Relaxed surfaces of La3Cu3P4 (I-43d)

Miller indices refer to the conventional cell with roughly a = 8.9 Å. A slab's termination, or an adsorbate's site, needn't be the most stable one. Unless it was free, the lattice is the bulk crystal's, which may come from another functional.

A (211) slab (18 Cu, 18 La and 24 P atoms), relaxed in PBEsol with the first 20 atoms held:
60
Lattice="7.8888 0 0 0 12.8824 0 0 0 25.9629" pbc="T T F"
P 2.233 7.413 11.539
P 6.177 11.911 11.539
La 7.231 8.857 11.635
La 3.287 10.467 11.635
La 4.602 1.61 12.1
La 0.657 4.831 12.1
Cu 4.602 8.052 12.1
Cu 0.657 11.272 12.1
Cu 1.972 2.415 12.565
Cu 5.917 4.026 12.565
P 2.233 0 13.222
P 6.177 6.441 13.222
P 7.492 2.249 13.398
P 3.548 4.192 13.398
Cu 0.657 7.246 13.494
Cu 4.602 12.077 13.494
P 1.19 9.662 13.959
P 5.134 9.662 13.959
La 3.287 7.246 14.424
La 7.231 12.077 14.424
P 7.334 0.946 7.772
P 3.39 5.496 7.772
Cu 1.7 0.603 8.025
Cu 5.644 5.838 8.025
La 4.437 2.769 8.147
La 0.492 3.672 8.147
La 2.088 8.15 8.616
La 6.033 11.174 8.616
Cu 6.604 8.073 8.843
Cu 2.659 11.251 8.843
P 3.694 0.216 9.226
P 7.639 6.225 9.226
Cu 5.961 0.836 9.739
Cu 2.016 5.606 9.739
P 4.721 8.673 9.753
P 0.777 10.65 9.753
P 6.418 3.134 10.302
P 2.473 3.307 10.302
La 0.703 0.842 10.691
La 4.647 5.599 10.691
P 4.874 0.829 15.199
P 0.929 5.613 15.199
La 2.165 2.087 15.358
La 6.109 4.354 15.358
Cu 7.131 1.72 15.787
Cu 3.186 4.721 15.787
La 6.962 8.224 15.842
La 3.018 11.1 15.842
P 0.671 0.053 16.977
P 4.616 6.388 16.977
Cu 4 8.6 17.292
P 1.679 8.869 17.251
P 5.624 10.455 17.251
Cu 0.056 10.723 17.292
P 6.961 3.13 17.804
P 3.017 3.311 17.804
La 5.779 0.455 17.912
La 1.834 5.986 17.912
Cu 1.044 2.134 18.041
Cu 4.988 4.307 18.041

A (211) slab (18 Cu, 18 La and 24 P atoms), relaxed in PBEsol with the first 20 atoms held:
60
Lattice="7.8888 0 0 0 12.8824 0 0 0 25.9629" pbc="T T F"
P 2.233 7.413 11.539
P 6.177 11.911 11.539
La 7.231 8.857 11.635
La 3.287 10.467 11.635
La 4.602 1.61 12.1
La 0.657 4.831 12.1
Cu 4.602 8.052 12.1
Cu 0.657 11.272 12.1
Cu 1.972 2.415 12.565
Cu 5.917 4.026 12.565
P 2.233 0 13.222
P 6.177 6.441 13.222
P 7.492 2.249 13.398
P 3.548 4.192 13.398
Cu 0.657 7.246 13.494
Cu 4.602 12.077 13.494
P 1.19 9.662 13.959
P 5.134 9.662 13.959
La 3.287 7.246 14.424
La 7.231 12.077 14.424
P 7.354 0.938 7.771
P 3.41 5.503 7.771
Cu 1.722 0.629 8.025
Cu 5.666 5.812 8.025
La 4.425 2.779 8.137
La 0.48 3.663 8.137
La 2.101 8.146 8.616
La 6.045 11.178 8.616
Cu 6.585 8.056 8.84
Cu 2.64 11.268 8.84
P 3.706 0.213 9.215
P 7.65 6.228 9.215
Cu 5.957 0.845 9.729
Cu 2.013 5.596 9.729
P 4.723 8.698 9.753
P 0.779 10.625 9.753
P 6.41 3.138 10.296
P 2.466 3.303 10.296
La 0.694 0.845 10.697
La 4.638 5.596 10.697
P 4.878 0.842 15.182
P 0.933 5.599 15.182
La 2.171 2.088 15.357
La 6.116 4.353 15.357
Cu 7.15 1.724 15.781
Cu 3.205 4.717 15.781
La 6.957 8.228 15.849
La 3.013 11.095 15.849
P 0.665 0.058 16.975
P 4.61 6.383 16.975
P 1.68 8.845 17.244
P 5.624 10.478 17.244
Cu 4 8.598 17.292
Cu 0.056 10.726 17.292
P 7.026 3.167 17.79
P 3.082 3.274 17.79
La 5.747 0.53 17.902
La 1.803 5.911 17.902
Cu 1.083 2.126 18.047
Cu 5.027 4.315 18.047

A (110) slab (24 Cu, 24 La and 32 P atoms), relaxed in PBEsol with the first 24 atoms held:
80
Lattice="9.1092 0 0 0 12.8824 0 0 0 28.5224" pbc="T T F"
P 7.519 0.972 12.651
P 0.687 4.192 12.651
P 2.964 7.413 12.651
P 5.242 10.633 12.651
La 4.555 0.805 13.456
Cu 2.277 2.415 13.456
La 0 7.246 13.456
Cu 6.832 8.857 13.456
P 1.59 0 13.623
P 6.145 6.441 13.623
La 3.416 4.831 14.261
Cu 7.971 4.831 14.261
Cu 3.416 11.272 14.261
La 7.971 11.272 14.261
P 6.145 3.221 14.9
P 1.59 9.662 14.9
Cu 6.832 0.805 15.066
La 0 2.415 15.066
Cu 2.277 7.246 15.066
La 4.555 8.857 15.066
P 2.964 2.249 15.872
P 0.687 5.47 15.872
P 7.519 8.69 15.872
P 5.242 11.911 15.872
Cu 7.736 11.257 7.963
La 2.945 6.394 8.147
La 7.999 4.494 8.227
P 6.257 9.591 8.346
P 1.664 3.896 8.613
Cu 6.703 7.338 8.679
La 4.296 2.671 8.937
Cu 4.331 10.512 9.103
La 9.095 9.182 9.175
Cu 2.3 11.794 9.226
P 5.309 5.525 9.285
P 0.191 12.245 9.283
P 7.175 2.217 9.422
P 2.839 8.853 9.402
P 8.477 6.56 10.2
P 3.847 0.075 10.298
La 6.586 11.893 10.454
Cu 0.988 4.95 10.553
La 1.017 1.776 10.772
Cu 1.736 7.304 10.781
Cu 5.747 1.649 11.128
Cu 3.665 5.392 11.111
La 5.423 8.064 11.091
P 3.859 3.136 11.729
La 6.806 4.161 11.808
P 8.369 9.767 11.829
Cu 9.096 12.137 11.809
La 2.337 10.377 11.871
Cu 4.541 3.966 16.714
La 6.892 5.726 16.651
P 3.814 6.336 16.694
La 2.251 11.942 16.714
P 8.414 0.085 16.793
Cu 1.192 1.572 17.394
La 0.868 8.039 17.432
Cu 8.22 10.711 17.411
Cu 6.291 8.799 17.741
La 5.571 1.444 17.751
Cu 5.543 11.153 17.97
La 2.032 4.21 18.068
P 8.402 3.146 18.224
P 3.922 9.543 18.323
P 2.621 1.004 19.101
P 7.394 7.25 19.12
P 4.746 3.858 19.24
P 0.755 10.578 19.237
Cu 6.855 4.309 19.296
La 4.541 6.921 19.347
Cu 8.886 5.591 19.419
La 8.851 0.55 19.585
Cu 2.148 8.765 19.844
P 6.219 12.207 19.909
P 1.702 6.512 20.177
La 3.444 11.609 20.295
La 7.499 9.709 20.375
Cu 3.181 4.846 20.559

A (100) slab (36 Cu, 36 La and 48 P atoms), relaxed in PBEsol with the first 44 atoms held:
120
Lattice="12.8824 0 0 0 12.8824 0 0 0 29.3039" pbc="T T F"
Cu 1.61 1.61 12.375
La 8.052 1.61 12.375
La 1.61 8.052 12.375
Cu 8.052 8.052 12.375
P 9.662 4.192 12.826
P 0 5.47 12.826
P 3.221 10.633 12.826
P 6.441 11.911 12.826
La 4.026 0.805 13.513
La 12.077 2.415 13.513
Cu 7.246 4.026 13.513
Cu 2.415 5.636 13.513
La 10.467 7.246 13.513
La 5.636 8.857 13.513
Cu 0.805 10.467 13.513
Cu 8.857 12.077 13.513
P 0.972 0 14.2
P 2.249 3.221 14.2
P 7.413 6.441 14.2
P 8.69 9.662 14.2
La 4.831 4.831 14.652
Cu 11.272 4.831 14.652
Cu 4.831 11.272 14.652
La 11.272 11.272 14.652
P 9.662 0.972 15.104
P 6.441 2.249 15.104
P 3.221 7.413 15.104
P 0 8.69 15.104
Cu 12.077 0.805 15.791
Cu 4.026 2.415 15.791
La 8.857 4.026 15.791
La 0.805 5.636 15.791
Cu 5.636 7.246 15.791
Cu 10.467 8.857 15.791
La 2.415 10.467 15.791
La 7.246 12.077 15.791
P 4.192 0 16.478
P 11.911 3.221 16.478
P 10.633 6.441 16.478
P 5.47 9.662 16.478
La 1.61 1.61 16.929
Cu 8.052 1.61 16.929
Cu 1.61 8.052 16.929
La 8.052 8.052 16.929
P 3.363 4.001 8.328
P 6.303 5.667 8.328
P 9.803 10.44 8.329
P 12.743 12.109 8.327
La 1.61 1.615 8.43
La 8.052 8.054 8.433
Cu 1.36 4.839 8.543
Cu 8.309 4.835 8.546
Cu 1.865 11.274 8.543
Cu 7.798 11.274 8.545
La 10.115 0.535 8.798
La 5.99 2.692 8.798
La 3.681 6.979 8.802
La 12.43 9.132 8.799
P 7.176 0.166 9.588
P 8.928 3.061 9.59
P 0.738 6.607 9.597
P 2.486 9.502 9.592
Cu 4.832 4.833 10.177
Cu 11.273 11.275 10.176
La 11.273 4.833 10.294
La 4.834 11.273 10.293
P 3.275 0.98 10.604
P 12.829 2.243 10.606
P 9.718 7.421 10.606
P 6.384 8.683 10.605
Cu 5.57 1 11.104
Cu 10.532 2.227 11.107
Cu 12.011 7.444 11.106
Cu 4.089 8.669 11.112
La 2.285 4.06 11.214
La 7.379 5.601 11.218
La 8.724 10.504 11.217
La 0.939 12.043 11.213
P 5.556 3.252 11.813
P 4.106 6.412 11.816
P 12.001 9.696 11.813
P 10.546 12.855 11.81
P 12.756 11.939 17.151
P 3.348 4.117 17.337
P 6.503 5.541 17.339
P 9.656 10.607 17.437
La 10.401 0.975 18.098
Cu 8.853 5.618 18.065
La 5.663 2.282 18.228
La 3.908 7.028 18.187
La 12.183 8.941 18.231
Cu 7.381 10.514 18.22
P 0.876 6.552 18.545
P 8.634 3.281 18.629
P 2.346 9.524 18.571
Cu 1.484 11.566 18.605
P 7.462 12.875 18.632
Cu 1.673 4.498 18.812
La 4.628 11.283 18.922
La 11.459 4.807 19.029
Cu 11.832 11.62 19.248
P 2.58 0.336 19.599
Cu 3.978 4.291 19.64
Cu 2.082 2.42 20.079
P 9.439 6.526 20.131
La 6.95 5.122 20.286
Cu 8.045 8.188 20.32
P 6.654 9.846 20.373
La 9.181 11.231 20.48
Cu 12.517 2.16 20.635
Cu 5.492 8.043 20.593
Cu 10.568 8.282 20.651
P 11.13 0.495 20.812
Cu 4.098 1.191 20.857
P 0.792 4.01 20.912
P 4.313 6.267 20.998
P 11.814 10.008 21.017
P 5.259 2.957 21.153
La 0.617 12.103 21.444
La 3.177 4.319 22.402

A (310) slab (24 Cu, 24 La and 32 P atoms), relaxed in PBEsol with the first 30 atoms held:
80
Lattice="9.1092 0 0 -4.5546 14.403 0 0 0 27.1624" pbc="T T F"
La 2.277 10.442 12.141
La 4.555 14.043 12.141
P 5.242 4.892 12.215
P 1.59 2.446 12.352
P -0.687 9.648 12.352
Cu 1.139 7.922 12.501
La 5.693 7.922 12.501
P -0.687 6.196 12.65
P 1.59 13.397 12.65
P 5.242 10.951 12.787
La 4.555 1.8 12.861
La 2.277 5.401 12.861
Cu 2.277 0.36 13.581
Cu 0 3.961 13.581
P 7.519 2.012 13.656
La -1.139 12.243 13.941
Cu 3.416 12.243 13.941
P 2.964 8.071 14.227
Cu 4.555 6.121 14.301
Cu -2.277 9.722 14.301
La 6.832 4.681 15.021
La 0 8.282 15.021
P -3.868 13.534 15.096
P 3.868 3.886 15.233
P 1.59 11.088 15.233
La 1.139 2.16 15.382
Cu 5.693 2.16 15.382
P 3.868 0.435 15.53
P 6.145 7.636 15.53
P 0.687 5.19 15.667
P 0.221 9.489 7.839
La 5.377 3.892 7.885
Cu -1.838 8.684 8.023
La 3.031 9.09 8.151
P -1.494 5.362 8.556
P 2.762 4.617 8.656
Cu 0.596 4.735 8.728
P -2.057 13.558 9.114
Cu 4.734 13.397 9.216
P 5.63 8.051 9.385
Cu 0.979 10.842 9.438
P 3.444 11.532 9.492
La 1.215 13.709 9.512
P 8.305 1.023 9.608
La 2.039 1.871 9.592
Cu 3.794 6.402 9.56
P 5.223 2.146 10.012
La -0.124 7.516 9.996
La -2.171 10.912 10.01
Cu 6.104 5.926 10.233
Cu 4.07 4.069 10.525
Cu 4.476 9.715 10.62
P 2.746 7.936 10.821
La 7.814 3.626 11.015
P -1.39 13.736 11.264
Cu 0.055 11.901 11.425
Cu 6.818 1.031 11.493
La 4.413 10.225 15.685
La 2.348 14.007 15.971
P -1.797 10.776 16.461
La 3.228 6.664 16.773
Cu -1.282 6.554 16.889
Cu 0.214 11.821 16.899
P 7.423 2.386 17.015
Cu 2.312 3.96 16.98
Cu 1.774 9.49 17.183
La -2.268 13.588 17.577
La 4.638 2.324 17.981
P 0.566 7.646 17.962
Cu -0.162 1.082 18.076
Cu 4.985 11.207 18.306
P 6.098 5.613 18.374
La -2.108 8.746 18.354
P 0.503 13.672 18.368
P 1.779 2.276 18.478
La -0.304 4.403 18.457
P 3.813 9.243 18.519
P 4.112 13.253 18.518
Cu 4.767 7.255 19.089
La 2.108 11.616 19.257

A (310) slab (48 Cu, 48 La and 64 P atoms), relaxed in PBEsol with the first 64 atoms held:
160
Lattice="9.1092 0 0 0 28.806 0 0 0 27.1624" pbc="T T F"
La 6.832 7.562 11.781
La 0 11.162 11.781
La 2.277 21.965 11.781
La 4.555 25.565 11.781
P 0.687 2.012 11.855
P 5.242 16.415 11.855
P 3.868 6.767 11.992
P 1.59 13.968 11.992
P 8.422 21.17 11.992
P 6.145 28.371 11.992
La 1.139 5.041 12.141
Cu 5.693 5.041 12.141
Cu 1.139 19.444 12.141
La 5.693 19.444 12.141
P 3.868 3.315 12.29
P 6.145 10.517 12.29
P 8.422 17.718 12.29
P 1.59 24.92 12.29
P 0.687 8.071 12.427
P 5.242 22.474 12.427
La 6.832 2.521 12.501
La 4.555 13.323 12.501
La 2.277 16.924 12.501
La 0 27.726 12.501
Cu 4.555 1.08 13.221
Cu 2.277 11.882 13.221
Cu 0 15.483 13.221
Cu 6.832 26.285 13.221
P 7.519 13.534 13.296
P 2.964 27.937 13.296
La 3.416 9.362 13.581
Cu 7.971 9.362 13.581
Cu 3.416 23.765 13.581
La 7.971 23.765 13.581
Cu 0 3.241 13.941
P 7.519 5.19 13.867
Cu 2.277 6.841 13.941
Cu 4.555 17.644 13.941
P 2.964 19.593 13.867
Cu 6.832 21.244 13.941
La 2.277 1.8 14.661
La 4.555 5.401 14.661
P 0.687 10.653 14.736
La 6.832 16.203 14.661
La 0 19.804 14.661
P 5.242 25.056 14.736
P 8.422 1.006 14.873
P 6.145 8.207 14.873
P 3.868 15.409 14.873
P 1.59 22.61 14.873
La 1.139 13.683 15.021
Cu 5.693 13.683 15.021
Cu 1.139 28.086 15.021
La 5.693 28.086 15.021
P 1.59 4.755 15.17
P 3.868 11.957 15.17
P 6.145 19.158 15.17
P 8.422 26.36 15.17
P 5.242 2.309 15.307
P 0.687 16.712 15.307
La 0 7.562 15.382
La 6.832 11.162 15.382
La 4.555 21.965 15.382
La 2.277 25.565 15.382
La 0.954 0.924 7.517
La 7.389 6.423 7.977
Cu 2.929 6.47 8.047
P 2.879 15.677 8.147
La 5.203 17.524 8.089
P 3.151 2.475 8.242
P 7.4 1.566 8.261
P 7.836 16.929 8.31
Cu 0.767 16.234 8.386
Cu 5.25 1.842 8.469
P 4.798 7.695 8.664
Cu 9.05 10.591 8.818
Cu 4.593 25.011 8.891
P 1.167 5.31 8.954
P 0.401 22.376 9.117
La 1.508 24.928 9.086
Cu 8.252 3.456 9.159
La 5.832 10.713 9.178
P 8.322 12.56 9.187
P 3.846 27.045 9.183
P 8.187 8.689 9.266
La 2.186 13.162 9.33
P 6.19 19.828 9.255
P 3.752 23.079 9.337
La 6.762 27.616 9.328
Cu 2.599 17.422 9.467
La 9.065 19.446 9.452
P 5.23 13.507 9.624
Cu 4.173 20.829 9.557
P 0.688 27.952 9.619
La 4.288 4.713 9.728
Cu 1.512 3.112 9.782
La 2.039 8.413 9.859
La 6.65 22.614 9.864
Cu 8.741 1.16 10.12
Cu 4.144 15.45 10.123
Cu 9.001 6.728 10.302
P 7.261 5.013 10.424
Cu 6.896 17.702 10.379
P 2.805 19.311 10.514
La 7.779 15.069 10.574
La 3.246 0.737 10.663
Cu 4.535 8.944 11.006
P 3.049 10.851 10.989
Cu 6.795 12.487 11.12
Cu 0.003 23.568 11.073
P 7.535 25.35 11.079
Cu 2.238 26.903 11.053
Cu 2.24 20.64 16.042
Cu 6.792 6.224 16.11
P 2.98 7.777 16.084
Cu 4.558 9.559 16.089
P 7.603 22.276 16.173
Cu 9.09 24.183 16.156
La 7.801 3.583 16.499
P 7.36 13.816 16.649
La 3.225 18.058 16.589
P 2.706 28.114 16.738
Cu 2.341 15.425 16.783
Cu 4.446 26.399 16.861
Cu 4.187 3.161 17.042
Cu 8.699 17.676 17.04
La 2.095 10.513 17.298
La 6.594 24.714 17.303
Cu 6.066 1.209 17.38
La 8.843 28.414 17.434
P 5.243 5.174 17.544
P 0.675 19.62 17.538
Cu 8.728 12.298 17.605
La 4.511 13.68 17.71
Cu 7.153 15.705 17.696
La 2.207 5.511 17.834
P 8.307 10.048 17.826
La 6.74 19.965 17.832
P 1.635 13.299 17.908
P 3.633 24.437 17.896
Cu 3.698 0.865 18.004
P 8.401 6.082 17.979
P 4.956 10.751 18.045
P 3.768 20.567 17.975
La 1.278 22.414 17.985
La 6.063 8.199 18.076
P 5.722 27.817 18.208
Cu 0.038 8.116 18.271
Cu 4.495 22.535 18.345
P 0.244 25.432 18.498
Cu 0.695 2.479 18.694
Cu 5.322 16.893 18.776
P 7.705 1.845 18.92
P 2.845 2.755 18.902
P 3.281 16.198 18.853
P 7.434 17.45 19.016
La 0.649 15.603 19.073
Cu 7.483 26.657 19.116
La 2.834 26.704 19.185
La 5.509 3.397 19.645
